Relaxed surfaces of Y2BC2 (I4/mmm)

Miller indices refer to the conventional cell with roughly a = 3.6 Å, c = 11.0 Å. A slab's termination, or an adsorbate's site, needn't be the most stable one. Unless it was free, the lattice is the bulk crystal's, which may come from another functional.

A (110) slab (6 B, 12 C and 12 Y atoms), relaxed in PBEsol:
30
Lattice="5.0625 0 0 -2.5313 5.4762 0 0 0 27.9563" pbc="T T F"
B 0 0 7.658
C 0 1.488 7.672
Y 2.531 1.662 7.736
Y 0 3.815 7.736
C 2.531 3.988 7.672
B 2.531 0 10.161
C 2.531 1.497 10.159
Y 0 1.611 10.213
Y 2.531 3.866 10.213
C 0 3.979 10.159
B 0 0 12.707
C 0 1.494 12.717
Y 2.531 1.621 12.715
Y 0 3.855 12.715
C 2.531 3.983 12.717
B 2.531 0 15.249
C 2.531 1.494 15.239
Y 0 1.621 15.242
Y 2.531 3.855 15.242
C 0 3.983 15.239
Y 2.531 1.611 17.743
Y 0 3.866 17.743
B 0 0 17.795
C 0 1.497 17.797
C 2.531 3.979 17.797
Y 0 1.662 20.22
Y 2.531 3.815 20.22
B 2.531 0 20.298
C 2.531 1.488 20.284
C 0 3.988 20.284

A (001) slab (3 B, 6 C and 6 Y atoms), relaxed in PBEsol:
15
Lattice="3.5797 0 0 0 3.5797 0 0 0 29.4908" pbc="T T F"
Y 3.052 0 7.626
C 1.294 1.791 7.908
B 1.711 1.791 9.343
C 1.981 1.791 10.789
Y 0.219 0.002 10.901
Y 1.982 1.792 13.179
C 0.196 0.002 13.263
B 0.184 3.579 14.764
Y 1.982 1.787 16.349
C 0.196 3.577 16.265
Y 0.219 3.576 18.627
C 1.981 1.787 18.738
B 1.711 1.787 20.184
C 1.294 1.787 21.62
Y 3.052 3.579 21.902

A (105) slab (6 B, 12 C and 12 Y atoms), relaxed in PBEsol:
30
Lattice="3.5797 0 0 -1.7899 10.4919 0 0 0 27.1886" pbc="T T F"
Y 0.502 3.334 8.291
C 2.276 4.751 8.68
B -0.287 5.59 9.309
Y 1.809 7.725 9.342
C 0.241 1.764 9.954
Y 1.982 0.205 10.113
C 0.038 6.553 10.365
B 0.044 2.703 11.03
C 1.854 9.233 11.224
Y 1.771 4.966 11.293
C -0.036 3.516 12.234
Y 0.037 7.804 12.257
B 1.809 10.021 12.514
Y 1.764 1.884 13.013
C 1.776 6.364 13.424
C -0.018 0.258 13.809
Y -0.006 4.738 14.22
B 1.738 7.093 14.719
C 1.794 3.106 14.999
Y -0.069 9.31 14.977
Y -0.013 1.656 15.94
C 1.693 7.881 16.009
B 1.713 3.919 16.203
C 1.72 0.069 16.869
Y -0.224 6.417 17.12
C 1.516 4.858 17.279
B 2.045 1.032 17.924
Y 1.739 9.389 17.891
C 3.061 1.871 18.553
Y 1.256 3.288 18.942

A (103) slab (6 B, 12 C and 12 Y atoms), relaxed in PBEsol:
30
Lattice="3.5797 0 0 -1.7899 7.6695 0 0 0 30.1701" pbc="T T F"
Y 0.574 5.499 8.416
C -1.249 6.988 8.556
Y 0.015 2.208 8.706
B 1.566 0.21 9.064
C 1.859 1.319 9.964
C 0.066 4.1 10.262
Y -1.734 7.517 11.126
B 0.069 5.168 11.287
Y 1.863 2.928 11.525
C 0.051 6.236 12.328
C 0.049 1.652 12.847
Y 1.844 5.119 13.765
B 0.06 2.7 13.901
Y 1.846 0.3 13.993
C 0.057 3.78 14.938
C 1.847 6.822 15.384
Y 1.846 2.633 16.329
B 0.06 0.233 16.42
Y 0.054 5.483 16.556
C 0.049 1.281 17.474
C 1.841 4.366 17.993
Y 1.863 0.005 18.797
B 1.859 5.435 19.034
Y 0.056 3.085 19.195
C 1.856 6.503 20.059
C 1.859 1.614 20.357
B 1.566 2.723 21.258
Y 0.015 0.725 21.615
C 0.541 3.614 21.765
Y 2.364 5.103 21.905
